Relaxed surfaces of OSi2C2H2 (P-3m1)

Miller indices refer to the conventional cell with roughly a = 3.1 Å, c = 8.1 Å. A slab's termination, or an adsorbate's site, needn't be the most stable one. Unless it was free, the lattice is the bulk crystal's, which may come from another functional.

A (0001) slab (4 C, 4 H, 2 O and 4 Si atoms), relaxed in r2SCAN+rVV10:
14
Lattice="3.0983 0 0 -1.5491 2.6832 0 0 0 28.3682" pbc="T T F"
H 1.549 0.894 6.858
C 1.549 0.894 7.959
Si 0 0 8.525
O 0 0 10.149
Si 0 0 11.774
C 0 1.789 12.339
H 0 1.789 13.44
H 1.549 0.894 14.928
C 1.549 0.894 16.03
Si 0 0 16.594
O 0 0 18.219
Si 0 0 19.843
C 0 1.789 20.409
H 0 1.789 21.511
